Relaxed surfaces of CuGa15Ni16 (Fm-3m)

Miller indices refer to the conventional cell with roughly a = 11.5 Å. A slab's termination, or an adsorbate's site, needn't be the most stable one. Unless it was free, the lattice is the bulk crystal's, which may come from another functional.

A (110) slab (3 Cu, 45 Ga and 48 Ni atoms), relaxed in r2SCAN with the first 48 atoms held:
96
Lattice="8.1255 0 0 0 11.4912 0 0 0 24.3441" pbc="T T F"
Ga 4.063 2.914 5.638
Ga 4.063 8.577 5.638
Ga 4.063 0 5.685
Ga 0 2.79 5.656
Ga 0 5.746 5.675
Ga 4.063 5.746 5.654
Ga 0 8.701 5.656
Cu 0 0 5.854
Ni 2.087 1.519 5.929
Ni 6.039 1.519 5.929
Ni 2.015 4.332 5.939
Ni 6.111 4.332 5.939
Ni 2.015 7.159 5.939
Ni 6.111 7.159 5.939
Ni 2.087 9.972 5.929
Ni 6.039 9.972 5.929
Ga 2.023 0 7.779
Ga 6.103 0 7.779
Ni 4.063 4.288 7.837
Ni 4.063 7.204 7.837
Ni 0 1.447 7.891
Ni 4.063 1.454 7.913
Ga 2.029 2.882 7.859
Ga 6.096 2.882 7.859
Ni 0 4.324 7.86
Ga 2.084 5.746 7.9
Ga 6.042 5.746 7.9
Ni 0 7.167 7.86
Ga 2.029 8.61 7.859
Ga 6.096 8.61 7.859
Ni 0 10.044 7.891
Ni 4.063 10.038 7.913
Ga 0 0 9.883
Ga 4.063 0 9.883
Ni 2.047 1.426 9.883
Ni 6.079 1.426 9.883
Ga 0 2.873 9.883
Ga 4.063 2.94 9.883
Ni 1.997 4.285 9.883
Ni 6.129 4.285 9.883
Ga 0 5.746 9.883
Cu 4.063 5.746 9.883
Ni 1.997 7.207 9.883
Ni 6.129 7.207 9.883
Ga 0 8.618 9.883
Ga 4.063 8.552 9.883
Ni 2.047 10.066 9.883
Ni 6.079 10.066 9.883
Ni 4.063 1.418 11.915
Ni 0 1.464 11.881
Ga 2.033 2.868 11.91
Ga 6.092 2.868 11.91
Ni 0 4.33 11.93
Ga 2.087 5.746 11.861
Ga 6.038 5.746 11.861
Ni 0 7.161 11.93
Ga 2.033 8.623 11.91
Ga 6.092 8.623 11.91
Ni 0 10.027 11.881
Ni 4.063 10.073 11.915
Ga 1.986 0 11.961
Ga 6.139 0 11.961
Ni 4.063 4.272 11.968
Ni 4.063 7.22 11.968
Cu 0 0 13.903
Ni 2.053 1.458 13.933
Ni 6.072 1.458 13.933
Ga 0 2.822 13.938
Ni 2.025 4.315 13.908
Ni 6.1 4.315 13.908
Ga 0 5.746 13.95
Ni 2.025 7.176 13.908
Ni 6.1 7.176 13.908
Ga 0 8.669 13.938
Ni 2.053 10.033 13.933
Ni 6.072 10.033 13.933
Ga 4.063 0 13.963
Ga 4.063 2.874 13.969
Ga 4.063 5.746 13.964
Ga 4.063 8.617 13.969
Ni 4.063 1.447 15.883
Ni 0 1.451 15.872
Ni 0 4.287 15.853
Ni 4.063 4.319 15.891
Ni 0 7.204 15.853
Ni 4.063 7.173 15.891
Ni 0 10.04 15.872
Ni 4.063 10.045 15.883
Ga 2.001 0 16.051
Ga 6.125 0 16.051
Ga 2.031 2.877 16.147
Ga 6.095 2.877 16.147
Ga 2.019 5.746 16.123
Ga 6.106 5.746 16.123
Ga 2.031 8.615 16.147
Ga 6.095 8.615 16.147

A (110) slab with H added as an adsorbate (3 Cu, 45 Ga, 1 H and 48 Ni atoms), relaxed in r2SCAN with the first 48 atoms held:
97
Lattice="8.1255 0 0 0 11.4912 0 0 0 24.3441" pbc="T T F"
Ga 2.032 2.876 5.698
Ga 6.094 2.876 5.698
Ga 2.021 5.746 5.719
Ga 6.104 5.746 5.719
Ga 2.032 8.615 5.698
Ga 6.094 8.615 5.698
Ga 2.001 0 5.797
Ga 6.124 0 5.797
Ni 4.063 1.446 5.97
Ni 0 1.453 5.968
Ni 0 4.29 5.988
Ni 4.063 4.316 5.956
Ni 0 7.202 5.988
Ni 4.063 7.175 5.956
Ni 0 10.039 5.968
Ni 4.063 10.045 5.97
Cu 0 0 7.939
Ga 4.063 0 7.893
Ni 2.055 1.459 7.912
Ni 6.07 1.459 7.912
Ga 0 2.82 7.902
Ga 4.063 2.878 7.885
Ni 2.025 4.316 7.933
Ni 6.101 4.316 7.933
Ga 0 5.746 7.895
Ga 4.063 5.746 7.883
Ni 2.025 7.175 7.933
Ni 6.101 7.175 7.933
Ga 4.063 8.613 7.885
Ga 0 8.671 7.902
Ni 2.055 10.032 7.912
Ni 6.07 10.032 7.912
Ga 1.984 0 9.883
Ga 6.141 0 9.883
Ni 4.063 1.426 9.945
Ga 2.031 2.873 9.93
Ga 6.094 2.873 9.93
Ni 0 4.32 9.915
Ni 4.063 4.285 9.895
Ni 0 7.171 9.915
Ni 4.063 7.207 9.895
Ga 2.031 8.618 9.93
Ga 6.094 8.618 9.93
Ni 4.063 10.066 9.945
Ni 0 1.461 9.965
Ga 2.079 5.746 9.977
Ga 6.047 5.746 9.977
Ni 0 10.03 9.965
Cu 4.052 5.746 11.942
Ga 4.046 0 11.96
Ga 8.116 0 11.959
Ni 2.032 1.44 11.962
Ni 6.066 1.407 11.988
Ga 4.054 2.937 11.957
Ga 8.113 2.871 11.964
Ni 1.993 4.281 11.989
Ni 6.118 4.288 11.954
Ga 8.123 5.746 11.954
Ni 1.993 7.21 11.989
Ni 6.118 7.203 11.954
Ga 4.054 8.554 11.957
Ga 8.113 8.62 11.964
Ni 2.032 10.051 11.962
Ni 6.066 10.085 11.988
Ga 6.025 5.746 13.929
Ga 1.996 0 13.988
Ni 4.042 1.44 13.958
Ni 8.097 1.45 13.951
Ga 2.013 2.849 14.029
Ga 6.073 2.901 13.972
Ni 4.03 4.292 13.994
Ni 8.121 4.323 13.976
Ga 2.06 5.746 13.967
Ni 4.03 7.199 13.994
Ni 8.121 7.168 13.976
Ga 2.013 8.643 14.029
Ga 6.073 8.59 13.972
Ni 8.097 10.041 13.951
Ni 4.042 10.051 13.958
Ga 6.108 0 14.099
Ni 6.046 1.584 15.91
Ni 2.002 4.309 15.914
Ni 6.093 4.356 15.896
Ni 6.093 7.135 15.896
Ni 2.002 7.182 15.914
Ni 6.046 9.907 15.91
Cu 8.07 0 16.031
Ni 2.103 1.359 15.966
Ni 2.103 10.133 15.966
Ga 4.178 0 16.152
Ga 0.013 2.798 16.168
Ga 4.04 2.914 16.197
Ga 4.042 5.746 16.186
Ga 8.119 5.746 16.165
Ga 4.04 8.577 16.197
Ga 0.013 8.693 16.168
H 1.539 0 16.811

A (110) slab with H added as an adsorbate (3 Cu, 45 Ga, 1 H and 48 Ni atoms), relaxed in r2SCAN with the first 48 atoms held:
97
Lattice="8.1255 0 0 0 11.4912 0 0 0 24.3441" pbc="T T F"
Ga 4.063 2.914 5.638
Ga 4.063 8.577 5.638
Ga 4.063 0 5.685
Ga 0 2.79 5.656
Ga 0 5.746 5.675
Ga 4.063 5.746 5.654
Ga 0 8.701 5.656
Cu 0 0 5.854
Ni 2.087 1.519 5.929
Ni 6.039 1.519 5.929
Ni 2.015 4.332 5.939
Ni 6.111 4.332 5.939
Ni 2.015 7.159 5.939
Ni 6.111 7.159 5.939
Ni 2.087 9.972 5.929
Ni 6.039 9.972 5.929
Ga 2.023 0 7.779
Ga 6.103 0 7.779
Ni 4.063 4.288 7.837
Ni 4.063 7.204 7.837
Ni 0 1.447 7.891
Ni 4.063 1.454 7.913
Ga 2.029 2.882 7.859
Ga 6.096 2.882 7.859
Ni 0 4.324 7.86
Ga 2.084 5.746 7.9
Ga 6.042 5.746 7.9
Ni 0 7.167 7.86
Ga 2.029 8.61 7.859
Ga 6.096 8.61 7.859
Ni 0 10.044 7.891
Ni 4.063 10.038 7.913
Ga 0 0 9.883
Ga 4.063 0 9.883
Ni 2.047 1.426 9.883
Ni 6.079 1.426 9.883
Ga 0 2.873 9.883
Ga 4.063 2.94 9.883
Ni 1.997 4.285 9.883
Ni 6.129 4.285 9.883
Ga 0 5.746 9.883
Cu 4.063 5.746 9.883
Ni 1.997 7.207 9.883
Ni 6.129 7.207 9.883
Ga 0 8.618 9.883
Ga 4.063 8.552 9.883
Ni 2.047 10.066 9.883
Ni 6.079 10.066 9.883
Ni 4.059 1.429 11.903
Ni 8.123 1.458 11.887
Ga 2.028 2.867 11.914
Ga 6.091 2.866 11.914
Ni 8.122 4.33 11.915
Ga 2.09 5.746 11.859
Ga 6.029 5.746 11.859
Ni 8.122 7.161 11.915
Ga 2.028 8.624 11.914
Ga 6.091 8.625 11.914
Ni 8.123 10.033 11.887
Ni 4.059 10.062 11.903
Ga 1.986 0 11.965
Ga 6.133 0 11.962
Ni 4.059 4.264 11.981
Ni 4.059 7.227 11.981
Cu 0.001 0 13.915
Ga 4.056 0 13.911
Ni 6.066 1.455 13.947
Ga 8.119 2.841 13.924
Ni 2.027 4.32 13.904
Ni 6.086 4.319 13.904
Ga 8.119 5.746 13.93
Ni 2.027 7.171 13.904
Ni 6.086 7.172 13.904
Ga 8.119 8.65 13.924
Ni 6.066 10.036 13.947
Ni 2.049 1.464 13.951
Ga 4.059 2.858 13.996
Ga 4.057 5.746 13.976
Ga 4.059 8.633 13.996
Ni 2.049 10.027 13.951
Ni 8.117 4.312 15.845
Ni 8.117 7.179 15.845
Ni 4.037 1.339 15.92
Ni 8.112 1.523 15.877
Ni 4.053 4.308 15.9
Ni 4.053 7.183 15.9
Ni 8.112 9.968 15.877
Ni 4.037 10.152 15.92
Ga 1.887 0 15.995
Ga 6.224 0 15.994
Ga 6.073 2.891 16.143
Ga 2.014 5.746 16.124
Ga 6.094 5.746 16.125
Ga 6.073 8.601 16.143
Ga 2.03 2.889 16.15
Ga 2.03 8.602 16.15
H 4.294 0 16.877

A (110) slab with H added as an adsorbate (3 Cu, 45 Ga, 1 H and 48 Ni atoms), relaxed in r2SCAN with the first 48 atoms held:
97
Lattice="8.1255 0 0 0 11.4912 0 0 0 24.3441" pbc="T T F"
Ga 4.063 2.914 5.638
Ga 4.063 8.577 5.638
Ga 4.063 0 5.685
Ga 0 2.79 5.656
Ga 0 5.746 5.675
Ga 4.063 5.746 5.654
Ga 0 8.701 5.656
Cu 0 0 5.854
Ni 2.087 1.519 5.929
Ni 6.039 1.519 5.929
Ni 2.015 4.332 5.939
Ni 6.111 4.332 5.939
Ni 2.015 7.159 5.939
Ni 6.111 7.159 5.939
Ni 2.087 9.972 5.929
Ni 6.039 9.972 5.929
Ga 2.023 0 7.779
Ga 6.103 0 7.779
Ni 4.063 4.288 7.837
Ni 4.063 7.204 7.837
Ni 0 1.447 7.891
Ni 4.063 1.454 7.913
Ga 2.029 2.882 7.859
Ga 6.096 2.882 7.859
Ni 0 4.324 7.86
Ga 2.084 5.746 7.9
Ga 6.042 5.746 7.9
Ni 0 7.167 7.86
Ga 2.029 8.61 7.859
Ga 6.096 8.61 7.859
Ni 0 10.044 7.891
Ni 4.063 10.038 7.913
Ga 0 0 9.883
Ga 4.063 0 9.883
Ni 2.047 1.426 9.883
Ni 6.079 1.426 9.883
Ga 0 2.873 9.883
Ga 4.063 2.94 9.883
Ni 1.997 4.285 9.883
Ni 6.129 4.285 9.883
Ga 0 5.746 9.883
Cu 4.063 5.746 9.883
Ni 1.997 7.207 9.883
Ni 6.129 7.207 9.883
Ga 0 8.618 9.883
Ga 4.063 8.552 9.883
Ni 2.047 10.066 9.883
Ni 6.079 10.066 9.883
Ni 4.063 1.414 11.922
Ni 0 1.466 11.871
Ga 2.032 2.862 11.919
Ga 6.093 2.862 11.919
Ni 0 4.316 11.932
Ga 2.088 5.744 11.859
Ga 6.037 5.744 11.859
Ni 0 7.161 11.913
Ga 2.033 8.627 11.908
Ga 6.092 8.627 11.908
Ni 0 10.037 11.883
Ni 4.063 10.082 11.91
Ga 1.985 0.005 11.969
Ga 6.14 0.005 11.969
Ni 4.063 4.263 11.96
Ni 4.063 7.223 11.973
Cu 0 0.019 13.911
Ga 0 2.81 13.949
Ni 2.016 4.322 13.908
Ni 6.11 4.322 13.908
Ga 0 5.763 13.927
Ni 2.034 7.177 13.901
Ni 6.091 7.177 13.901
Ga 0 8.655 13.921
Ni 2.04 10.03 13.939
Ni 6.085 10.03 13.939
Ni 2.052 1.456 13.969
Ni 6.074 1.456 13.969
Ga 4.063 2.883 13.963
Ga 4.063 5.739 13.958
Ga 4.063 8.626 13.968
Ga 4.063 11.481 13.956
Ni 0 4.331 15.818
Ni 0 7.204 15.849
Ni 0 10.005 15.849
Ni 4.063 1.442 15.868
Ni 4.063 4.333 15.898
Ni 4.063 7.17 15.883
Ni 4.063 10.039 15.892
Ni 0 1.416 15.96
Ga 2.012 11.478 16.048
Ga 6.113 11.478 16.048
Ga 2.04 2.887 16.115
Ga 6.086 2.887 16.115
Ga 2.019 5.754 16.127
Ga 6.107 5.754 16.127
Ga 2.033 8.605 16.148
Ga 6.093 8.605 16.148
H 0 1.448 17.424

A (110) slab with Cl added as an adsorbate (1 Cl, 3 Cu, 45 Ga and 48 Ni atoms), relaxed in r2SCAN with the first 48 atoms held:
97
Lattice="8.1255 0 0 0 11.4912 0 0 0 24.3441" pbc="T T F"
Ga 2.032 2.876 5.698
Ga 6.094 2.876 5.698
Ga 2.021 5.746 5.719
Ga 6.104 5.746 5.719
Ga 2.032 8.615 5.698
Ga 6.094 8.615 5.698
Ga 2.001 0 5.797
Ga 6.124 0 5.797
Ni 4.063 1.446 5.97
Ni 0 1.453 5.968
Ni 0 4.29 5.988
Ni 4.063 4.316 5.956
Ni 0 7.202 5.988
Ni 4.063 7.175 5.956
Ni 0 10.039 5.968
Ni 4.063 10.045 5.97
Cu 0 0 7.939
Ga 4.063 0 7.893
Ni 2.055 1.459 7.912
Ni 6.07 1.459 7.912
Ga 0 2.82 7.902
Ga 4.063 2.878 7.885
Ni 2.025 4.316 7.933
Ni 6.101 4.316 7.933
Ga 0 5.746 7.895
Ga 4.063 5.746 7.883
Ni 2.025 7.175 7.933
Ni 6.101 7.175 7.933
Ga 4.063 8.613 7.885
Ga 0 8.671 7.902
Ni 2.055 10.032 7.912
Ni 6.07 10.032 7.912
Ga 1.984 0 9.883
Ga 6.141 0 9.883
Ni 4.063 1.426 9.945
Ga 2.031 2.873 9.93
Ga 6.094 2.873 9.93
Ni 0 4.32 9.915
Ni 4.063 4.285 9.895
Ni 0 7.171 9.915
Ni 4.063 7.207 9.895
Ga 2.031 8.618 9.93
Ga 6.094 8.618 9.93
Ni 4.063 10.066 9.945
Ni 0 1.461 9.965
Ga 2.079 5.746 9.977
Ga 6.047 5.746 9.977
Ni 0 10.03 9.965
Ni 6.092 4.284 11.932
Cu 4.02 5.746 11.93
Ga 8.108 5.746 11.93
Ni 6.092 7.207 11.932
Ga 4.016 0 11.983
Ga 8.095 0 11.978
Ni 2.005 1.415 11.993
Ni 6.04 1.394 11.984
Ga 4.029 2.927 11.956
Ga 8.09 2.86 11.964
Ni 1.97 4.257 11.989
Ni 1.97 7.234 11.989
Ga 4.029 8.564 11.956
Ga 8.09 8.631 11.964
Ni 2.005 10.076 11.993
Ni 6.04 10.097 11.984
Ga 6.031 2.916 13.944
Ni 8.08 4.348 13.948
Ga 2.028 5.746 13.935
Ga 5.984 5.746 13.894
Ni 8.08 7.143 13.948
Ga 6.031 8.575 13.944
Ni 3.996 1.451 13.984
Ni 8.052 1.471 13.973
Ga 1.975 2.856 14.043
Ni 3.994 4.3 13.982
Ni 3.994 7.191 13.982
Ga 1.975 8.635 14.043
Ni 3.996 10.04 13.984
Ni 8.052 10.02 13.973
Ga 1.936 0 14.09
Ga 6.087 0 14.11
Ni 6.01 1.652 15.897
Ni 1.964 4.364 15.91
Ni 6.05 4.385 15.876
Ni 1.964 7.127 15.91
Ni 6.05 7.106 15.876
Ni 6.01 9.839 15.897
Cu 7.973 0 16.005
Ni 2.113 1.488 16.023
Ni 2.113 10.003 16.023
Ga 4.199 0 16.074
Ga 8.092 2.878 16.129
Ga 8.092 8.613 16.129
Ga 4.019 2.974 16.216
Ga 4.006 5.746 16.204
Ga 8.075 5.746 16.182
Ga 4.019 8.517 16.216
Cl 1.45 0 17.721

A (110) slab with Cl added as an adsorbate (1 Cl, 3 Cu, 45 Ga and 48 Ni atoms), relaxed in r2SCAN with the first 48 atoms held:
97
Lattice="8.1255 0 0 0 11.4912 0 0 0 24.3441" pbc="T T F"
Ga 4.063 2.914 5.638
Ga 4.063 8.577 5.638
Ga 4.063 0 5.685
Ga 0 2.79 5.656
Ga 0 5.746 5.675
Ga 4.063 5.746 5.654
Ga 0 8.701 5.656
Cu 0 0 5.854
Ni 2.087 1.519 5.929
Ni 6.039 1.519 5.929
Ni 2.015 4.332 5.939
Ni 6.111 4.332 5.939
Ni 2.015 7.159 5.939
Ni 6.111 7.159 5.939
Ni 2.087 9.972 5.929
Ni 6.039 9.972 5.929
Ga 2.023 0 7.779
Ga 6.103 0 7.779
Ni 4.063 4.288 7.837
Ni 4.063 7.204 7.837
Ni 0 1.447 7.891
Ni 4.063 1.454 7.913
Ga 2.029 2.882 7.859
Ga 6.096 2.882 7.859
Ni 0 4.324 7.86
Ga 2.084 5.746 7.9
Ga 6.042 5.746 7.9
Ni 0 7.167 7.86
Ga 2.029 8.61 7.859
Ga 6.096 8.61 7.859
Ni 0 10.044 7.891
Ni 4.063 10.038 7.913
Ga 0 0 9.883
Ga 4.063 0 9.883
Ni 2.047 1.426 9.883
Ni 6.079 1.426 9.883
Ga 0 2.873 9.883
Ga 4.063 2.94 9.883
Ni 1.997 4.285 9.883
Ni 6.129 4.285 9.883
Ga 0 5.746 9.883
Cu 4.063 5.746 9.883
Ni 1.997 7.207 9.883
Ni 6.129 7.207 9.883
Ga 0 8.618 9.883
Ga 4.063 8.552 9.883
Ni 2.047 10.066 9.883
Ni 6.079 10.066 9.883
Ga 2.083 5.746 11.837
Ga 5.99 5.746 11.833
Ni 8.091 1.439 11.881
Ga 2.009 2.833 11.925
Ga 6.068 2.868 11.905
Ni 8.112 4.321 11.881
Ni 8.112 7.17 11.881
Ga 6.068 8.623 11.905
Ga 2.009 8.658 11.925
Ni 8.091 10.053 11.881
Ga 1.969 0 11.994
Ga 6.106 0 12.037
Ni 4.051 1.388 11.95
Ni 4.025 4.228 11.972
Ni 4.025 7.263 11.972
Ni 4.051 10.103 11.95
Cu 8.031 0 13.93
Ga 8.1 2.874 13.881
Ni 1.985 4.335 13.874
Ni 6.051 4.363 13.882
Ga 4.013 5.746 13.933
Ga 8.09 5.746 13.879
Ni 6.051 7.128 13.882
Ni 1.985 7.156 13.874
Ga 8.1 8.617 13.881
Ga 4.045 0 14.041
Ni 2.012 1.426 14.021
Ni 6.025 1.583 13.992
Ga 3.998 2.888 13.999
Ga 3.998 8.603 13.999
Ni 6.025 9.908 13.992
Ni 2.012 10.065 14.021
Ni 8.077 4.371 15.825
Ni 8.077 7.12 15.825
Ga 6.257 0 15.875
Ni 8.046 1.663 15.865
Ni 3.999 4.381 15.902
Ni 3.999 7.111 15.902
Ni 8.046 9.828 15.865
Ga 1.625 0 15.997
Ni 4.137 1.544 15.95
Ni 4.137 9.947 15.95
Ga 1.99 2.948 16.107
Ga 1.99 8.543 16.107
Ga 6.051 2.997 16.194
Ga 1.966 5.746 16.16
Ga 6.049 5.746 16.156
Ga 6.051 8.494 16.194
Cl 3.461 0 17.622

A (110) slab with Cl added as an adsorbate (1 Cl, 3 Cu, 45 Ga and 48 Ni atoms), relaxed in r2SCAN with the first 48 atoms held:
97
Lattice="8.1255 0 0 0 11.4912 0 0 0 24.3441" pbc="T T F"
Ga 2.032 2.876 5.698
Ga 6.094 2.876 5.698
Ga 2.021 5.746 5.719
Ga 6.104 5.746 5.719
Ga 2.032 8.615 5.698
Ga 6.094 8.615 5.698
Ga 2.001 0 5.797
Ga 6.124 0 5.797
Ni 4.063 1.446 5.97
Ni 0 1.453 5.968
Ni 0 4.29 5.988
Ni 4.063 4.316 5.956
Ni 0 7.202 5.988
Ni 4.063 7.175 5.956
Ni 0 10.039 5.968
Ni 4.063 10.045 5.97
Cu 0 0 7.939
Ga 4.063 0 7.893
Ni 2.055 1.459 7.912
Ni 6.07 1.459 7.912
Ga 0 2.82 7.902
Ga 4.063 2.878 7.885
Ni 2.025 4.316 7.933
Ni 6.101 4.316 7.933
Ga 0 5.746 7.895
Ga 4.063 5.746 7.883
Ni 2.025 7.175 7.933
Ni 6.101 7.175 7.933
Ga 4.063 8.613 7.885
Ga 0 8.671 7.902
Ni 2.055 10.032 7.912
Ni 6.07 10.032 7.912
Ga 1.984 0 9.883
Ga 6.141 0 9.883
Ni 4.063 1.426 9.945
Ga 2.031 2.873 9.93
Ga 6.094 2.873 9.93
Ni 0 4.32 9.915
Ni 4.063 4.285 9.895
Ni 0 7.171 9.915
Ni 4.063 7.207 9.895
Ga 2.031 8.618 9.93
Ga 6.094 8.618 9.93
Ni 4.063 10.066 9.945
Ni 0 1.461 9.965
Ga 2.079 5.746 9.977
Ga 6.047 5.746 9.977
Ni 0 10.03 9.965
Cu 4.063 5.743 11.935
Ga 0 5.754 11.93
Ni 2.004 7.211 11.947
Ni 6.121 7.211 11.947
Ga 4.063 8.566 11.943
Ga 0 0.011 12.009
Ga 4.063 0.001 11.972
Ni 2.028 1.404 11.98
Ni 6.097 1.404 11.98
Ga 0 2.854 11.975
Ga 4.063 2.923 11.952
Ni 1.997 4.264 11.964
Ni 6.128 4.264 11.964
Ga 0 8.63 11.975
Ni 2.027 10.098 11.988
Ni 6.098 10.098 11.988
Ni 4.063 1.426 13.945
Ni 0 4.359 13.933
Ga 2.094 5.75 13.911
Ga 6.032 5.75 13.911
Ni 4.063 10.039 13.939
Ga 2.051 2.881 13.99
Ga 6.074 2.881 13.99
Ni 4.063 4.295 13.981
Ni 0 7.131 13.976
Ni 4.063 7.215 13.982
Ga 2.027 8.593 13.959
Ga 6.098 8.593 13.959
Ni 0 10.038 14.011
Ga 1.998 0.004 14.12
Ga 6.128 0.004 14.12
Ni 0 1.508 14.055
Ni 2.077 1.581 15.943
Ni 6.049 1.581 15.943
Ni 2.024 4.377 15.886
Ni 6.101 4.377 15.886
Ni 2.017 7.132 15.888
Ni 6.108 7.132 15.888
Ni 2.116 9.875 15.905
Ni 6.01 9.875 15.905
Cu 0 11.364 16.055
Ga 4.063 11.482 16.101
Ga 4.063 2.945 16.214
Ga 0 2.974 16.17
Ga 4.063 5.75 16.195
Ga 0 5.77 16.2
Ga 4.063 8.52 16.231
Ga 0 8.644 16.177
Cl 0 1.107 17.949
